Relaxed structures: P4/mmm BaNb4O6(001) on Pnma SrHfO3(010)

2 cells of BaNb4O6(001) on 1 of SrHfO3(010), with [1-10] along [001]; the film is strained by −2.3% and −2.6% in the plane and +1.8% along its normal. The learned potential PET-MAD placed the film on the substrate, for up to three pairs of terminations. DFT then relaxed up to 6 Å on each side of the interface, with the rest of the substrate held and the rest of the film rigid, and the same atoms of each slab alone.

The interface (4 Ba, 10 Hf, 16 Nb, 54 O and 10 Sr atoms), relaxed in r2SCAN+rVV10:
94
Lattice="5.7614 0 0 0 5.779 0 0 0 50.4" pbc="T T F"
O 3.241 2.734 7.667
O 5.402 5.622 7.666
Sr 2.999 0.218 7.806
Sr 5.648 3.11 7.81
O 1.177 1.712 9.428
O 1.706 4.602 9.429
Hf 0.015 0.022 9.662
Hf 2.866 2.91 9.662
O 4.068 1.192 9.949
O 4.577 4.08 9.95
O 0.386 0.096 11.745
O 2.497 2.986 11.745
Sr 5.743 2.741 11.762
Sr 2.902 5.629 11.76
O 4.139 1.263 13.485
O 4.503 4.152 13.485
Hf 0 0 13.776
Hf 2.881 2.889 13.776
O 1.258 1.627 14.068
O 1.622 4.516 14.068
Sr 2.851 0.141 15.813
O 3.273 2.81 15.813
Sr 0.03 3.031 15.813
O 5.369 5.7 15.813
O 1.258 1.627 17.558
O 1.622 4.516 17.558
Hf 0 0 17.849
Hf 2.881 2.889 17.849
O 4.139 1.263 18.141
O 4.503 4.152 18.141
O 0.393 0.079 19.886
Sr 5.731 2.748 19.886
O 2.488 2.969 19.886
Sr 2.91 5.638 19.886
O 4.116 1.239 21.653
O 4.527 4.129 21.652
Hf 2.871 2.888 21.921
Hf 0.009 5.777 21.921
O 1.225 1.66 22.2
O 1.657 4.55 22.199
Sr 2.873 0.132 23.98
O 3.212 2.815 23.962
Sr 0.005 3.021 23.98
O 5.429 5.704 23.962
O 1.257 1.629 25.817
O 1.624 4.519 25.817
Hf 5.742 0.011 26.003
Hf 2.898 2.901 26.003
O 4.119 1.244 26.138
O 4.524 4.133 26.139
O 2.787 2.887 28.107
Ba 5.756 2.86 28.126
O 0.093 5.777 28.108
Ba 2.885 5.751 28.126
O 4.323 1.427 30.142
O 4.317 4.317 30.142
O 1.447 1.417 30.168
Nb 2.872 2.87 30.24
O 1.432 4.307 30.168
Nb 0.006 5.759 30.239
Nb 1.44 1.423 32.285
Nb 4.32 1.423 32.278
O 5.759 2.867 32.291
Nb 1.441 4.31 32.285
Nb 4.319 4.311 32.278
O 2.881 5.757 32.291
Nb 2.88 2.866 34.336
Nb 5.761 5.756 34.336
O 1.437 1.424 34.41
O 4.321 1.422 34.41
O 1.441 4.311 34.41
O 4.318 4.313 34.41
O 2.88 2.866 36.449
O 5.76 5.755 36.449
Ba 0 2.867 36.451
Ba 2.881 5.756 36.451
O 1.44 1.422 38.477
O 4.319 1.421 38.476
Nb 2.881 2.866 38.53
O 1.439 4.311 38.476
O 4.321 4.312 38.477
Nb 0 5.756 38.53
O 0 2.865 40.511
O 2.88 5.754 40.511
Nb 1.439 1.421 40.646
Nb 4.324 1.418 40.645
Nb 1.443 4.308 40.645
Nb 4.32 4.311 40.646
Nb 2.883 2.872 42.607
Nb 0.003 5.761 42.607
O 1.436 1.427 42.726
O 4.322 1.424 42.726
O 1.441 4.313 42.726
O 4.317 4.317 42.726

The strained slab of P4/mmm BaNb4O6(001) alone (4 Ba, 16 Nb and 24 O atoms), relaxed in r2SCAN+rVV10:
44
Lattice="5.7614 0 0 0 5.779 0 0 0 28" pbc="T T F"
O 2.88 2.864 6.713
O 5.759 5.754 6.713
Ba 0 2.866 6.811
Ba 2.881 5.756 6.811
O 1.439 1.421 8.717
O 4.32 1.42 8.717
O 1.44 4.31 8.717
O 4.32 4.31 8.717
Nb 2.88 2.865 8.79
Nb 5.761 5.755 8.79
O 5.761 2.865 10.849
O 2.88 5.755 10.85
Nb 1.439 1.42 10.86
Nb 4.319 1.422 10.86
Nb 1.439 4.311 10.86
Nb 4.319 4.309 10.86
Nb 2.88 2.865 12.907
Nb 5.761 5.754 12.907
O 1.438 1.422 12.981
O 4.322 1.42 12.981
O 1.441 4.31 12.981
O 4.318 4.312 12.981
Ba 0 2.865 15.021
O 2.88 2.864 15.02
Ba 2.881 5.755 15.021
O 5.76 5.754 15.02
O 1.44 1.421 17.048
O 4.319 1.42 17.047
O 1.439 4.309 17.047
O 4.321 4.31 17.048
Nb 2.881 2.865 17.101
Nb 0 5.754 17.101
O 0 2.863 19.081
O 2.88 5.752 19.081
Nb 1.439 1.42 19.217
Nb 4.324 1.417 19.216
Nb 1.444 4.306 19.216
Nb 4.32 4.309 19.217
Nb 2.883 2.87 21.177
Nb 0.003 5.76 21.177
O 1.437 1.425 21.297
O 4.322 1.422 21.296
O 1.441 4.312 21.296
O 4.317 4.315 21.297

The interface (4 Ba, 10 Hf, 16 Nb, 54 O and 10 Sr atoms), relaxed in r2SCAN+rVV10:
94
Lattice="5.7614 0 0 0 5.779 0 0 0 50.4" pbc="T T F"
O 4.234 1.351 7.667
O 4.414 4.239 7.66
Hf 5.706 0.008 7.916
Hf 2.937 2.899 7.916
O 1.383 1.493 8.098
O 1.503 4.384 8.098
Sr 2.836 0.076 9.73
Sr 0.044 2.965 9.727
O 3.25 2.837 9.856
O 5.396 5.722 9.855
O 1.238 1.646 11.596
O 1.643 4.537 11.599
Hf 2.87 2.878 11.901
Hf 0.008 5.767 11.902
O 4.139 1.263 12.18
O 4.503 4.152 12.18
O 0.393 0.079 13.925
Sr 5.731 2.748 13.925
O 2.488 2.969 13.925
Sr 2.91 5.638 13.925
O 4.139 1.263 15.67
O 4.503 4.152 15.67
Hf 0 0 15.961
Hf 2.881 2.889 15.961
O 1.258 1.627 16.253
O 1.622 4.516 16.253
Sr 2.851 0.141 17.998
O 3.273 2.81 17.998
Sr 0.03 3.031 17.998
O 5.369 5.7 17.998
O 1.258 1.627 19.743
O 1.622 4.516 19.743
Hf 0 0 20.035
Hf 2.881 2.889 20.035
O 4.139 1.263 20.326
O 4.503 4.152 20.326
O 0.374 0.085 22.073
Sr 5.736 2.74 22.08
O 2.507 2.975 22.073
Sr 2.906 5.63 22.08
O 4.074 1.2 23.908
O 4.568 4.09 23.908
Hf 2.857 2.884 24.116
Hf 0.023 5.774 24.115
O 1.16 1.726 24.334
O 1.72 4.615 24.335
O 3.102 2.839 26.15
Sr 2.92 0.083 26.176
Sr 5.724 2.974 26.176
O 5.542 5.729 26.151
O 1.446 1.452 28.065
O 1.44 4.343 28.065
Nb 5.751 0.011 28.22
O 4.333 1.463 28.15
Nb 2.894 2.901 28.222
O 4.314 4.352 28.15
Nb 1.445 1.462 30.232
Nb 1.442 4.347 30.232
O 2.881 0.014 30.254
Nb 4.322 1.46 30.265
O 0.004 2.903 30.254
Nb 4.323 4.349 30.265
Nb 0.004 0.013 32.3
Nb 2.88 2.902 32.298
O 1.443 1.458 32.366
O 4.324 1.46 32.392
O 1.442 4.348 32.366
O 4.322 4.349 32.392
O 0.001 0.012 34.404
Ba 2.883 0.013 34.405
Ba 0.002 2.903 34.405
O 2.881 2.902 34.404
O 1.441 1.459 36.445
O 4.322 1.458 36.444
O 1.441 4.347 36.444
O 4.322 4.348 36.445
Nb 0.001 0.013 36.519
Nb 2.882 2.902 36.519
O 2.879 0.011 38.596
Nb 1.442 1.46 38.568
Nb 4.324 1.454 38.567
O 5.76 2.901 38.596
Nb 1.444 4.343 38.567
Nb 4.322 4.35 38.568
Nb 0.001 0.015 40.643
Nb 2.882 2.904 40.643
O 1.44 1.459 40.718
O 4.322 1.458 40.718
O 1.441 4.347 40.718
O 4.321 4.348 40.718
Ba 2.886 0.018 42.644
Ba 0.005 2.907 42.644
O 5.754 0.01 42.721
O 2.873 2.899 42.721

The strained slab of P4/mmm BaNb4O6(001) alone (4 Ba, 16 Nb and 24 O atoms), relaxed in r2SCAN+rVV10:
44
Lattice="5.7614 0 0 0 5.779 0 0 0 28" pbc="T T F"
O 1.443 1.452 6.722
O 4.323 1.451 6.722
O 1.443 4.341 6.722
O 4.323 4.341 6.722
Nb 0.003 0.007 6.824
Nb 2.883 2.897 6.824
Nb 1.443 1.451 8.798
Nb 4.323 1.452 8.798
Nb 1.442 4.341 8.798
Nb 4.323 4.341 8.798
O 2.883 0.007 8.869
O 0.003 2.896 8.869
Nb 0.002 0.007 10.88
Nb 2.883 2.896 10.88
O 1.443 1.451 10.952
O 4.323 1.451 10.952
O 1.443 4.341 10.952
O 4.323 4.341 10.952
O 0.002 0.006 12.979
Ba 2.884 0.007 12.98
Ba 0.003 2.897 12.98
O 2.882 2.895 12.979
O 1.442 1.452 15.02
O 4.323 1.451 15.019
O 1.442 4.341 15.019
O 4.323 4.342 15.02
Nb 0.002 0.006 15.094
Nb 2.883 2.896 15.094
Nb 4.325 1.447 17.142
Nb 1.443 1.454 17.142
Nb 1.444 4.337 17.142
Nb 4.323 4.343 17.142
O 2.88 0.005 17.171
O 5.76 2.895 17.171
Nb 0.002 0.009 19.218
Nb 2.883 2.898 19.218
O 1.441 1.452 19.293
O 4.322 1.452 19.293
O 1.442 4.341 19.293
O 4.322 4.342 19.293
Ba 2.887 0.011 21.219
Ba 0.006 2.901 21.219
O 5.755 0.003 21.296
O 2.874 2.893 21.296

The interface (4 Ba, 10 Hf, 16 Nb, 54 O and 10 Sr atoms), relaxed in r2SCAN+rVV10:
94
Lattice="5.7614 0 0 0 5.779 0 0 0 50.4" pbc="T T F"
O 3.241 2.734 7.575
O 5.402 5.622 7.575
Sr 2.999 0.218 7.715
Sr 5.648 3.11 7.719
O 1.177 1.712 9.337
O 1.706 4.602 9.338
Hf 0.015 0.022 9.571
Hf 2.866 2.91 9.571
O 4.068 1.192 9.858
O 4.577 4.08 9.859
O 0.386 0.096 11.654
Sr 5.743 2.741 11.67
O 2.497 2.986 11.654
Sr 2.902 5.629 11.669
O 4.139 1.263 13.394
O 4.503 4.152 13.394
Hf 0 0 13.685
Hf 2.881 2.889 13.685
O 1.258 1.627 13.976
O 1.622 4.516 13.976
Sr 2.851 0.141 15.722
O 3.273 2.81 15.722
Sr 0.03 3.031 15.722
O 5.369 5.7 15.722
O 1.258 1.627 17.467
O 1.622 4.516 17.467
Hf 0 0 17.758
Hf 2.881 2.889 17.758
O 4.139 1.263 18.049
O 4.503 4.152 18.049
O 0.393 0.079 19.795
Sr 5.731 2.748 19.795
O 2.488 2.969 19.795
Sr 2.91 5.638 19.795
O 4.092 1.225 21.57
O 4.531 4.123 21.606
Hf 2.854 2.874 21.826
Hf 0.016 5.777 21.826
O 1.175 1.709 22.026
O 1.671 4.572 22.137
Sr 2.897 0.081 23.943
O 5.491 0.078 23.871
O 3.16 2.748 23.871
Sr 5.735 2.926 23.928
O 1.415 1.47 25.553
O 4.285 4.366 25.716
Hf 5.73 0.028 25.878
Hf 2.888 2.905 25.876
O 1.414 4.345 26.023
O 4.302 1.461 26.182
O 5.747 0.018 28.141
O 2.853 2.895 28.139
O 2.857 0.011 28.275
Nb 4.299 1.456 28.329
O 5.741 2.9 28.275
Nb 1.418 4.345 28.299
Nb 2.858 0.011 30.336
Nb 5.742 0.009 30.306
Nb 2.859 2.9 30.305
Nb 5.741 2.903 30.335
O 1.419 1.456 30.359
O 4.299 4.346 30.357
O 5.741 0.011 32.442
Nb 4.3 1.456 32.383
O 2.859 2.901 32.441
Nb 1.419 4.345 32.387
O 2.86 0.011 32.481
O 5.74 2.9 32.481
Ba 1.42 1.457 34.489
O 4.299 1.455 34.487
O 1.418 4.345 34.487
Ba 4.3 4.346 34.489
O 2.859 0.012 36.529
O 5.74 0.012 36.527
O 2.859 2.901 36.527
O 5.74 2.902 36.529
Nb 4.3 1.456 36.603
Nb 1.419 4.346 36.603
Nb 2.86 0.014 38.651
Nb 5.742 0.008 38.651
O 1.416 1.455 38.68
Nb 2.861 2.897 38.651
Nb 5.74 2.904 38.651
O 4.297 4.344 38.68
Nb 4.299 1.458 40.727
Nb 1.419 4.348 40.727
O 2.858 0.013 40.802
O 5.739 0.012 40.802
O 2.859 2.901 40.802
O 5.739 2.902 40.802
Ba 1.423 1.461 42.728
Ba 4.304 4.351 42.728
O 4.291 1.453 42.805
O 1.41 4.343 42.805
